Relaxed surfaces of CrPt9Co4Fe2 (P4/mmm)

Miller indices refer to the conventional cell with roughly a = 3.9 Å, c = 15.0 Å. A slab's termination, or an adsorbate's site, needn't be the most stable one. Unless it was free, the lattice is the bulk crystal's, which may come from another functional.

A (114) slab (20 Co, 5 Cr, 10 Fe and 45 Pt atoms, net moment 69.6 μB), relaxed in r2SCAN:
80
Lattice="5.4276 0 0 0 18.5689 0 0 0 23.2528" pbc="T T F"
Pt 1.357 0.617 7.214
Pt 4.07 0.617 7.214
Co 2.714 7.501 7.214
Pt 1.378 9.771 7.162
Pt 4.049 9.771 7.162
Cr 0 12.213 7.176
Pt 2.714 12.171 7.182
Fe 0 2.886 7.3
Fe 2.714 2.888 7.297
Pt 1.359 5.272 7.282
Pt 4.068 5.272 7.282
Co 0 7.498 7.271
Pt 1.356 14.654 7.281
Pt 4.071 14.654 7.281
Co 0 16.848 7.329
Co 2.714 16.861 7.373
Fe 0 1.342 9.336
Fe 2.714 1.344 9.343
Pt 1.356 3.631 9.445
Pt 4.071 3.631 9.445
Co 0 5.89 9.423
Co 2.714 5.895 9.427
Pt 1.358 8.156 9.372
Pt 4.069 8.156 9.372
Pt 0 10.605 9.406
Cr 2.714 10.621 9.355
Co 0 15.283 9.45
Pt 1.359 13.048 9.496
Pt 4.069 13.048 9.496
Co 2.714 15.278 9.467
Pt 1.353 17.595 9.461
Pt 4.074 17.595 9.461
Pt 1.356 2.061 11.603
Pt 4.071 2.061 11.603
Co 0 4.371 11.625
Co 2.714 4.363 11.604
Pt 1.359 6.621 11.579
Pt 4.069 6.621 11.579
Cr 0 9.05 11.626
Pt 2.714 9.05 11.626
Co 0 13.729 11.627
Co 2.714 13.737 11.648
Fe 0 18.335 11.626
Fe 2.714 18.335 11.626
Pt 1.359 11.479 11.674
Pt 4.069 11.479 11.674
Pt 1.356 16.039 11.65
Pt 4.071 16.039 11.65
Pt 1.353 0.505 13.792
Pt 4.074 0.505 13.792
Co 0 2.817 13.803
Co 2.714 2.822 13.786
Pt 1.359 5.053 13.756
Pt 4.069 5.053 13.756
Pt 0 7.495 13.847
Co 0 12.21 13.83
Co 2.714 12.205 13.826
Pt 1.356 14.469 13.808
Pt 4.071 14.469 13.808
Cr 2.714 7.479 13.898
Pt 1.358 9.944 13.881
Pt 4.069 9.944 13.881
Fe 0 16.758 13.917
Fe 2.714 16.756 13.91
Co 2.714 1.239 15.88
Co 0 1.252 15.924
Pt 1.356 3.446 15.972
Pt 4.071 3.446 15.972
Co 0 10.602 15.982
Co 2.714 10.599 16.038
Pt 1.359 12.828 15.971
Pt 4.068 12.828 15.971
Fe 0 15.214 15.952
Fe 2.714 15.212 15.956
Pt 1.357 17.483 16.039
Pt 4.07 17.483 16.039
Cr 0 5.887 16.077
Pt 2.714 5.929 16.071
Pt 1.378 8.329 16.09
Pt 4.049 8.329 16.09

A (113) slab (20 Co, 5 Cr, 10 Fe and 45 Pt atoms, net moment 70.2 μB), relaxed in r2SCAN with the first 30 atoms held:
80
Lattice="5.4276 0 0 2.7138 17.1245 0 0 0 26.2174" pbc="T T F"
Pt 4.071 10.827 10.952
Pt 6.785 10.827 10.952
Co 2.714 8.602 11.292
Co 5.428 8.607 11.295
Pt 1.357 6.343 11.614
Pt 4.071 6.343 11.614
Fe 2.714 4.047 11.915
Fe 5.428 4.047 11.915
Pt 1.357 1.75 12.216
Pt 4.071 1.75 12.216
Co 2.714 16.611 12.535
Co 5.428 16.615 12.538
Pt 4.071 14.39 12.878
Pt 6.785 14.39 12.878
Cr 2.714 11.964 13.109
Pt 5.428 11.964 13.109
Pt 4.071 9.537 13.34
Pt 6.785 9.537 13.34
Co 2.714 7.317 13.682
Co 5.428 7.312 13.68
Pt 1.357 5.053 14.001
Pt 4.071 5.053 14.001
Fe 2.714 2.756 14.302
Fe 5.428 2.756 14.302
Pt 1.357 0.46 14.604
Pt 4.071 0.46 14.604
Co 2.714 15.325 14.925
Co 5.428 15.32 14.923
Pt 4.071 13.1 15.265
Pt 6.785 13.1 15.265
Fe 5.428 6.432 7.436
Pt 1.367 4.25 7.488
Pt 4.06 4.25 7.488
Co 2.714 1.987 7.922
Co 5.428 2.015 7.869
Pt 4.065 16.941 8.08
Pt 6.79 16.941 8.08
Cr 2.714 14.546 8.295
Pt 5.428 14.507 8.295
Pt 4.088 12.155 8.579
Pt 6.767 12.155 8.579
Co 5.428 9.903 8.922
Co 2.714 9.887 8.995
Pt 1.361 7.707 9.185
Pt 4.067 7.707 9.185
Fe 2.714 5.41 9.401
Fe 5.428 5.321 9.532
Pt 1.36 3.043 9.885
Pt 4.067 3.043 9.885
Co 5.428 0.75 10.136
Co 2.714 0.725 10.161
Pt 4.072 15.658 10.505
Pt 6.783 15.658 10.505
Pt 2.714 13.246 10.728
Cr 5.428 13.251 10.679
Pt 2.714 10.68 15.487
Cr 5.428 10.683 15.54
Pt 1.354 8.271 15.712
Pt 4.074 8.271 15.712
Co 2.714 6.074 16.075
Co 5.428 6.062 16.063
Pt 1.359 3.761 16.332
Pt 4.068 3.761 16.332
Fe 5.428 1.481 16.69
Fe 2.714 1.402 16.805
Pt 4.075 16.225 17.033
Pt 6.78 16.225 17.033
Co 5.428 14.051 17.239
Co 2.714 14.027 17.273
Pt 4.081 11.777 17.64
Pt 6.774 11.777 17.64
Cr 2.714 9.408 17.921
Pt 5.428 9.41 17.923
Pt 1.355 6.99 18.138
Pt 4.072 6.99 18.138
Co 2.714 4.828 18.294
Co 5.428 4.783 18.346
Pt 1.368 2.554 18.728
Pt 4.06 2.554 18.728
Fe 5.428 0.369 18.79

A (001) slab (4 Co, 1 Cr, 2 Fe and 9 Pt atoms, net moment 13.7 μB), relaxed in r2SCAN with the first 8 atoms held:
16
Lattice="3.8379 0 0 0 3.8379 0 0 0 27.3206" pbc="T T F"
Co 0 0 10.961
Co 1.919 1.919 10.956
Pt 1.919 0 12.796
Pt 0 1.919 12.796
Fe 0 0 14.673
Fe 1.919 1.919 14.673
Pt 1.919 0 16.55
Pt 0 1.919 16.55
Cr 0 0 7.126
Pt 1.919 1.919 7.173
Pt 1.919 0 9.167
Pt 0 1.919 9.167
Co 0 0 18.438
Co 1.919 1.919 18.438
Pt 1.919 0 20.169
Pt 0 1.919 20.169

A (112) slab (16 Co, 4 Cr, 8 Fe and 36 Pt atoms, net moment 55.9 μB), relaxed in r2SCAN with the first 28 atoms held:
64
Lattice="5.4276 0 0 0 16.0133 0 0 0 25.7878" pbc="T T F"
Co 0 1.755 10.988
Co 2.714 1.75 10.986
Co 0 9.664 10.953
Co 2.714 9.659 10.951
Pt 1.357 7.473 11.606
Pt 4.071 7.473 11.606
Pt 1.357 15.619 11.656
Pt 4.071 15.619 11.656
Fe 0 5.247 12.246
Fe 2.714 5.247 12.246
Pt 0 13.254 12.246
Cr 2.714 13.254 12.246
Pt 1.357 10.889 12.837
Pt 4.071 10.889 12.837
Pt 1.357 3.022 12.887
Pt 4.071 3.022 12.887
Co 0 0.83 13.54
Co 2.714 0.835 13.541
Co 0 8.739 13.504
Co 2.714 8.744 13.506
Pt 1.357 6.553 14.159
Pt 4.071 6.553 14.159
Pt 1.357 14.699 14.209
Pt 4.071 14.699 14.209
Fe 0 4.327 14.799
Fe 2.714 4.327 14.799
Cr 0 12.334 14.799
Pt 2.714 12.334 14.799
Cr 2.714 15.013 7.246
Pt 0 14.991 7.327
Pt 1.349 12.656 7.765
Pt 4.079 12.656 7.765
Co 0 10.537 8.479
Co 2.714 10.553 8.477
Pt 1.346 0.53 9.115
Pt 4.082 0.53 9.115
Pt 1.356 8.417 9.079
Pt 4.071 8.417 9.079
Fe 0 6.177 9.721
Fe 2.714 6.177 9.722
Cr 0 14.165 9.692
Pt 2.714 14.164 9.71
Pt 1.357 4.015 10.325
Pt 4.07 4.015 10.325
Pt 1.357 11.803 10.318
Pt 4.071 11.803 10.318
Pt 1.356 2.135 15.409
Pt 4.071 2.135 15.409
Pt 1.351 9.955 15.412
Pt 4.076 9.955 15.412
Co 0 7.845 15.984
Co 2.714 7.827 15.958
Co 0 15.952 16.096
Co 2.714 15.952 16.085
Pt 1.357 5.611 16.701
Pt 4.071 5.611 16.701
Pt 1.356 13.76 16.746
Pt 4.072 13.76 16.746
Fe 0 3.464 17.276
Fe 2.714 3.462 17.283
Pt 1.359 1.261 17.948
Pt 4.069 1.261 17.948
Co 0 15.16 18.35
Co 2.714 15.166 18.365
